Relaxed structures: Fm-3m HfN(100) on F-43m ZnS(110)

6 cells of HfN(100) on 3 of ZnS(110), with [011] along [1-1-2]; the film is strained by +3.0% and −2.9% in the plane and +0.1% along its normal. The learned potential PET-MAD placed the film on the substrate, for up to three pairs of terminations. DFT then relaxed up to 6 Å on each side of the interface, with the rest of the substrate held and the rest of the film rigid, and the same atoms of each slab alone.

The interface (36 Hf, 36 N, 30 S and 30 Zn atoms), relaxed in r2SCAN+rVV10:
132
Lattice="3.7975 5.3705 0 -7.595 5.3705 0 0 0 44.8" pbc="T T F"
S -3.799 4.121 6.76
S -0.002 4.121 6.76
S -3.799 9.491 6.76
Zn -1.902 3.067 7.325
Zn 1.896 3.067 7.325
Zn -1.902 8.438 7.325
Zn -3.796 5.366 8.7
Zn 0.002 5.366 8.7
Zn -3.796 10.737 8.7
S -1.898 1.343 8.802
S -5.695 6.714 8.802
S -1.898 6.714 8.802
Zn -1.898 2.696 10.708
Zn 1.9 2.696 10.708
S -3.796 4.047 10.659
S 0.001 4.047 10.659
Zn -1.898 8.066 10.708
S -3.796 9.418 10.659
Zn 0 0 12.579
S -1.899 1.343 12.579
Zn -3.798 5.37 12.579
Zn 0 5.37 12.579
S -5.696 6.713 12.579
S -1.899 6.713 12.579
Zn -1.899 2.685 14.477
Zn 1.899 2.685 14.477
S -3.797 4.028 14.477
S 0 4.028 14.477
Zn -1.899 8.056 14.477
S -3.798 9.398 14.477
Zn 0 0 16.376
S -1.899 1.343 16.376
Zn -3.798 5.37 16.376
Zn 0 5.37 16.376
S -5.696 6.713 16.376
S -1.899 6.713 16.376
Zn -1.899 2.685 18.275
Zn 1.899 2.685 18.275
S -3.797 4.028 18.275
S 0 4.028 18.275
Zn -1.899 8.056 18.275
S -3.798 9.398 18.275
Zn -0.003 0.048 20.15
Zn -3.828 5.377 20.147
Zn -0.042 5.403 20.151
S -1.943 6.741 20.208
S 1.865 6.723 20.173
S -5.692 6.756 20.2
Zn 1.894 2.841 22.047
S -0.06 4.028 21.988
Zn -1.91 2.679 22.09
S -3.863 3.997 22.066
Zn -2.002 8.078 22.138
S -3.797 9.528 22.088
Zn -3.918 5.748 23.469
S -1.907 6.617 24.018
S 1.705 6.7 23.957
S -5.658 7.018 24.045
Zn -0.13 4.962 24.126
Zn 3.742 5.401 24.089
Hf 2.041 6.607 26.457
Hf -2.375 5.782 26.581
Hf -4.98 7.539 26.595
Hf -4.304 3.048 26.742
N -2.13 3.486 26.73
Hf 0.095 3.938 26.671
N -4.619 5.284 26.662
N -2.754 8.002 26.74
Hf -3.054 10.202 26.67
N 0.404 1.745 26.769
N 2.272 4.363 26.766
N -0.178 6.252 26.798
N -2.423 5.751 28.807
N -4.969 7.541 28.832
N -1.794 1.272 28.851
N -4.332 3.08 28.854
N 0.094 3.964 28.886
N -6.86 4.856 28.862
Hf 0.407 1.718 28.975
Hf -2.104 3.506 28.967
Hf 2.309 4.407 28.963
Hf -4.629 5.324 28.967
Hf -0.198 6.193 28.971
Hf -2.767 7.987 28.976
Hf -4.33 3.075 31.147
Hf -2.44 5.76 31.149
Hf -1.801 1.285 31.179
N 0.413 1.728 31.248
N -2.114 3.521 31.246
Hf 0.09 3.972 31.172
N 2.314 4.419 31.248
Hf -6.866 4.864 31.158
N -4.654 5.308 31.244
N -0.218 6.203 31.248
Hf -4.962 7.54 31.153
N -2.746 7.996 31.251
N -1.801 1.284 33.456
Hf 0.415 1.732 33.456
N -4.332 3.074 33.456
Hf -2.117 3.522 33.456
N 0.098 3.969 33.456
Hf 2.313 4.417 33.456
N -6.864 4.864 33.456
Hf -4.649 5.312 33.456
N -2.433 5.759 33.456
Hf -0.218 6.207 33.456
N -4.965 7.55 33.456
Hf -2.75 7.997 33.456
Hf -1.8 1.284 35.704
N 0.416 1.731 35.728
Hf -4.332 3.074 35.704
N -2.115 3.521 35.728
Hf 0.099 3.969 35.704
N 2.315 4.416 35.728
Hf -6.863 4.864 35.704
N -4.647 5.311 35.728
Hf -2.433 5.759 35.704
N -0.217 6.206 35.728
Hf -4.965 7.549 35.704
N -2.748 7.996 35.728
Hf 0.417 1.731 37.864
Hf -2.115 3.521 37.864
Hf 2.316 4.416 37.864
Hf -4.646 5.311 37.864
Hf -0.216 6.207 37.864
Hf -2.748 7.997 37.864
N -1.799 1.284 38.057
N -4.33 3.074 38.057
N 0.1 3.969 38.057
N -6.862 4.864 38.057
N -2.432 5.759 38.057
N -4.963 7.549 38.057

The strained slab of Fm-3m HfN(100) alone (36 Hf and 36 N atoms), relaxed in r2SCAN+rVV10:
72
Lattice="3.7975 5.3705 0 -7.595 5.3705 0 0 0 25.6" pbc="T T F"
N 0.365 1.804 7.095
N -2.167 3.595 7.095
N 2.264 4.49 7.095
N -4.698 5.385 7.095
N -0.268 6.28 7.095
N -2.8 8.07 7.095
Hf -1.85 1.357 7.272
Hf -4.382 3.147 7.272
Hf 0.048 4.042 7.272
Hf -6.914 4.937 7.272
Hf -2.483 5.832 7.272
Hf -5.015 7.622 7.272
N -1.85 1.357 9.37
N -4.382 3.147 9.37
N 0.048 4.042 9.37
N -6.914 4.938 9.37
N -2.483 5.833 9.37
N -5.015 7.623 9.37
Hf 0.365 1.805 9.459
Hf -2.167 3.595 9.459
Hf 2.264 4.49 9.459
Hf -4.698 5.385 9.459
Hf -0.268 6.28 9.459
Hf -2.8 8.07 9.459
Hf -1.85 1.358 11.621
Hf -4.382 3.148 11.621
Hf 0.049 4.043 11.621
Hf -6.913 4.938 11.621
Hf -2.483 5.833 11.621
Hf -5.015 7.623 11.621
N 0.365 1.805 11.727
N -2.167 3.595 11.727
N 2.264 4.49 11.727
N -4.698 5.385 11.727
N -0.268 6.28 11.727
N -2.8 8.071 11.727
N -1.85 1.358 13.923
Hf 0.365 1.805 13.923
N -4.382 3.148 13.923
Hf -2.167 3.595 13.923
N 0.049 4.043 13.923
Hf 2.264 4.49 13.923
N -6.913 4.938 13.923
Hf -4.698 5.385 13.923
N -2.483 5.833 13.923
Hf -0.268 6.28 13.923
N -5.015 7.623 13.923
Hf -2.8 8.071 13.923
Hf -1.85 1.357 16.171
N 0.367 1.804 16.195
Hf -4.381 3.147 16.171
N -2.165 3.595 16.195
Hf 0.049 4.042 16.171
N 2.265 4.49 16.195
Hf -6.913 4.937 16.171
N -4.697 5.385 16.195
Hf -2.482 5.832 16.171
N -0.266 6.28 16.195
Hf -5.014 7.622 16.171
N -2.798 8.07 16.195
Hf 0.367 1.805 18.331
Hf -2.164 3.595 18.331
Hf 2.266 4.49 18.331
Hf -4.696 5.385 18.331
Hf -0.266 6.28 18.331
Hf -2.797 8.07 18.331
N -1.848 1.357 18.524
N -4.38 3.147 18.524
N 0.05 4.042 18.524
N -6.912 4.937 18.524
N -2.481 5.832 18.524
N -5.013 7.623 18.524
